Relaxed structures: IrLa on amorphous SiO2

The learned potential PET-MAD made the oxide and the electrode by melting and quenching. DFT then relaxed the atoms toward forces of 0.1 eV/Å.

A periodic stack of oxide and electrode (Ir24La23O68Si34), relaxed in r2SCAN:
149
Lattice="10.5 0 0 0 10.5 0 0 0 26.7146" pbc="T T T"
O 2.398 7.344 0.009
O 7.016 7.475 0.173
O 5.454 5.291 0.533
Si 3.448 8.415 0.623
Si 5.165 3.735 0.872
O 9.321 3.812 0.934
O 6.638 3.041 0.976
Si 0.233 4.626 1.104
Si 5.984 6.693 1.148
O 4.691 7.646 1.315
O 7.424 9.826 1.303
O 1.525 3.679 1.365
Si 8.085 3.105 1.74
O 2.78 9.332 1.758
O 2.571 1.427 2.121
O 8.539 1.596 2.07
O 4.156 3.598 2.148
Si 2.629 3.021 2.358
O 0.056 5.617 2.369
O 6.79 6.363 2.523
Si 8.011 0.144 2.559
Si 2.571 10.486 2.862
O 7.793 3.942 3.097
O 9.187 9.757 3.177
O 1.187 10.202 3.619
O 6.86 0.351 3.676
Si 7.405 5.397 3.675
O 2.227 3.371 3.878
Si 10.357 6.189 3.868
O 0.231 7.748 3.86
O 3.747 0.018 3.974
Si 10.431 9.318 4.101
O 8.781 6.006 4.302
O 4.68 7.357 4.425
O 6.218 5.185 4.79
O 0.878 5.419 4.882
Si 2.064 4.325 5.164
Si 6.768 0.163 5.286
Si 4.865 5.946 5.258
O 3.527 5.074 5.389
Si 3.901 0.278 5.572
O 6.504 9.055 5.596
O 10.095 9.553 5.646
Si 5.114 8.252 5.75
O 5.401 0.907 5.798
O 8.092 0.714 5.986
O 2.765 1.185 6.179
O 3.955 9.263 6.244
O 0.124 1.471 6.481
O 1.671 3.509 6.488
Si 9.548 0.25 6.64
O 5.194 6.838 6.668
Si 1.596 1.881 7.181
O 9.344 10.229 8.111
La 0.014 4.442 8.517
La 7.265 6.039 8.911
La 3.106 6.953 8.854
La 4.409 2.539 9.223
Ir 1.778 2.026 9.46
Ir 0.218 6.761 9.885
La 0.254 9.901 9.865
Ir 2.102 4.649 10.298
Ir 7.641 3.478 10.423
Ir 10.047 2.733 10.602
Ir 3.594 8.898 10.602
Ir 5.818 7.501 10.663
Ir 8.456 7.781 10.806
La 6.726 10.136 10.765
Ir 5.781 2.39 11.703
La 4.654 5.049 11.67
La 3.207 0.581 12.192
La 8.658 5.456 12.224
La 1.629 7.42 12.299
Ir 9.606 8.942 12.741
La 8.906 1.477 12.753
La 1.473 3.584 12.987
Ir 5.916 0.407 13.546
La 5.266 8.046 13.547
Ir 0.828 10.29 13.928
Ir 4.287 2.805 13.953
Ir 3.942 5.422 14.368
Ir 9.585 6.989 14.636
Ir 1.484 5.881 14.796
Ir 9.779 4.296 14.907
La 6.81 3.359 14.983
Ir 6.897 6.477 15.014
Ir 2.266 1.593 15.111
La 8.011 9.722 15.192
Ir 10.128 1.803 15.263
La 1.015 8.524 15.954
La 4.375 0.11 16.119
Ir 4.263 2.862 16.729
La 1.637 3.739 16.784
La 4.738 5.786 16.962
Ir 6.348 8.313 17.03
La 8.644 5.828 17.186
Ir 6.642 0.593 17.712
La 9.149 1.756 17.803
Ir 6.853 3.521 17.773
O 9.069 7.06 19.206
La 7.265 8.786 19.369
La 5.258 2.372 19.453
Si 0.609 9.209 19.623
O 0.792 2.474 20.155
O 1.773 10.383 20.229
O 0.112 5.137 20.364
Si 10 6.677 20.442
O 0.727 7.745 20.535
O 9.723 9.762 20.611
Si 1.518 1.242 21.029
Si 0.126 3.691 21.065
O 9.139 3.165 21.369
O 2.82 2.047 21.68
O 8.988 6.676 21.752
O 6.588 2.845 21.909
Si 9.731 10.354 22.121
O 8.346 0.721 22.227
O 0.499 0.87 22.264
Si 8.13 2.3 22.261
O 3.671 7.248 22.251
O 6.492 7.628 22.284
O 0.989 3.741 22.457
O 3.446 4.621 22.512
Si 2.522 3.291 22.731
Si 7.768 6.681 22.784
O 7.075 5.253 23.032
Si 5.04 7.723 23.047
Si 6.685 3.74 23.331
Si 3.449 6.017 23.352
O 9.73 9.326 23.358
O 4.861 9.201 23.636
O 8.031 2.915 23.791
O 4.834 6.496 24.149
O 2.864 2.772 24.225
O 5.396 3.541 24.234
O 8.356 7.248 24.177
O 2.243 5.973 24.425
Si 9.492 8.33 24.608
O 4.741 1.017 24.765
Si 4.312 2.548 24.921
O 0.397 7.662 24.998
Si 4.983 9.96 25.061
O 6.475 9.752 25.602
Si 1.404 6.607 25.679
O 8.931 9.058 25.942
O 3.925 9.385 26.127
O 4.281 3.001 26.452
O 0.557 5.474 26.469
Si 7.469 9.017 26.634

A periodic stack of oxide and electrode (Ir24La23O68Si34), relaxed in r2SCAN:
149
Lattice="10.5 0 0 0 10.5 0 0 0 27.4995" pbc="T T T"
O 5.152 2.085 0.038
O 5.573 9.166 0.102
Si 9.2 8.082 0.978
O 3.101 0.999 1.211
O 6.727 0.593 1.435
O 7.675 8.413 1.4
O 9.99 9.412 1.411
Si 5.926 1.993 1.463
Si 6.445 9.472 1.455
O 9.935 6.795 1.654
O 6.656 3.442 1.848
O 0.716 1.012 2.01
O 2.111 6.459 2.035
O 4.353 4.914 2.119
Si 2.225 1.293 2.533
Si 10.141 10.482 2.581
O 4.826 2.28 2.698
Si 0.596 6.281 2.672
Si 5.358 3.846 2.824
Si 3.468 6.059 2.868
O 5.834 9.244 2.937
O 8.792 0.725 3.107
O 0.304 4.75 3.148
O 1.936 2.708 3.318
O 4.475 7.204 3.359
O 2.824 0.275 3.653
O 0.252 9.802 3.912
O 0.531 7.197 4.003
Si 0.717 3.49 4.092
Si 5.667 8.074 4.066
O 2.824 5.422 4.19
O 5.583 4.352 4.337
O 9.819 2.703 4.435
O 7.064 7.253 4.35
Si 8.701 1.495 4.545
O 7.14 1.841 4.856
Si 3.004 0.552 5.239
O 4.199 1.678 5.353
O 5.262 8.561 5.533
Si 0.19 10.185 5.475
O 1.398 3.901 5.566
Si 0.185 7.15 5.567
O 9.286 0.482 5.718
Si 2.449 5.167 5.714
O 1.419 0.757 5.786
Si 5.793 1.719 5.846
O 9.246 6.421 5.758
Si 7.635 6.922 5.879
Si 5.493 4.587 5.953
O 0.292 8.697 6.19
O 3.392 9.877 6.249
O 1.49 6.391 6.298
O 3.928 4.981 6.419
O 6.642 5.653 6.37
O 5.967 0.334 6.644
O 5.829 3.148 6.65
O 7.707 8.114 6.896
Si 4.907 9.467 6.919
La 2.066 8.364 8.372
La 1.31 2.159 8.543
La 7.58 9.685 8.596
Ir 4.714 9.114 9.155
Ir 10.114 0.348 9.68
La 8.809 4.409 9.669
Ir 2.232 10.361 10.165
La 4.752 5.665 10.31
Ir 8.041 1.932 10.392
La 4.604 1.484 10.618
Ir 1.733 4.029 10.557
Ir 1.66 6.645 10.61
Ir 6.469 8.162 10.893
Ir 3.765 7.968 11.315
La 10.095 8.553 11.406
Ir 7.953 6.342 11.652
Ir 10.293 5.228 11.881
La 0.144 1.956 12.011
Ir 3.639 3.573 12.183
La 7.194 0.021 12.523
La 7.331 3.803 12.953
La 2.765 9.894 13.058
La 2.365 5.964 13.34
Ir 4.697 1.527 13.633
La 5.678 7.268 13.79
Ir 10.21 9.953 14.142
Ir 10.137 4.065 14.259
Ir 4.936 4.093 14.473
La 9.119 6.964 14.665
Ir 9.138 1.764 14.754
La 2.176 3.035 15.107
Ir 5.248 9.831 15.067
Ir 7.872 9.717 15.327
Ir 1.232 8.431 15.356
La 6.508 1.852 15.93
Ir 1.377 5.947 15.943
Ir 6.888 5.55 16.005
Ir 3.617 7.62 16.346
La 2.965 10.288 16.618
Ir 0.458 1.725 16.858
La 9.402 4.284 17.074
La 4.455 4.932 17.139
La 6.434 8.114 17.519
La 9.565 10.009 17.464
Ir 1.712 4.334 18.037
La 1.898 7.126 18.579
La 1.867 2.177 19.292
O 7.859 9.842 19.504
Si 0.183 9.299 20.354
O 6.858 7.793 20.701
O 0.206 0.469 20.847
Si 7.878 9.122 20.923
O 1.637 8.861 21.113
O 9.43 8.72 21.315
O 4.307 8.416 21.411
O 5.142 5.887 21.464
O 2.611 6.514 21.519
Si 5.621 7.448 21.673
Si 2.773 8.105 21.915
O 0.912 2.625 21.983
O 3.159 4.029 22.06
Si 3.735 5.534 22.198
Si 0.401 1.087 22.312
O 7.268 9.741 22.374
Si 1.818 3.63 22.897
O 6.043 7.656 23.227
O 1.46 0.311 23.321
O 9.702 0.956 23.445
O 1.023 4.96 23.39
O 2.674 8.222 23.532
O 3.922 5.956 23.767
Si 6.897 8.939 23.755
O 2.264 2.839 24.219
Si 0.307 0.29 24.514
O 8.213 8.368 24.485
Si 3.253 7.174 24.641
Si 0.815 5.528 24.919
O 10.083 6.571 24.88
O 6.012 9.689 24.92
O 0.031 9.321 25.104
Si 9.533 8.039 25.321
O 2.067 6.419 25.45
O 0.597 1.397 25.675
Si 1.516 2.749 25.654
O 4.154 8.005 25.694
O 0.698 4.163 25.838
Si 4.927 9.381 26.115
O 3.886 0.141 26.279
O 2.694 2.56 26.721
O 9.232 7.916 26.889
Si 3.696 1.422 27.273
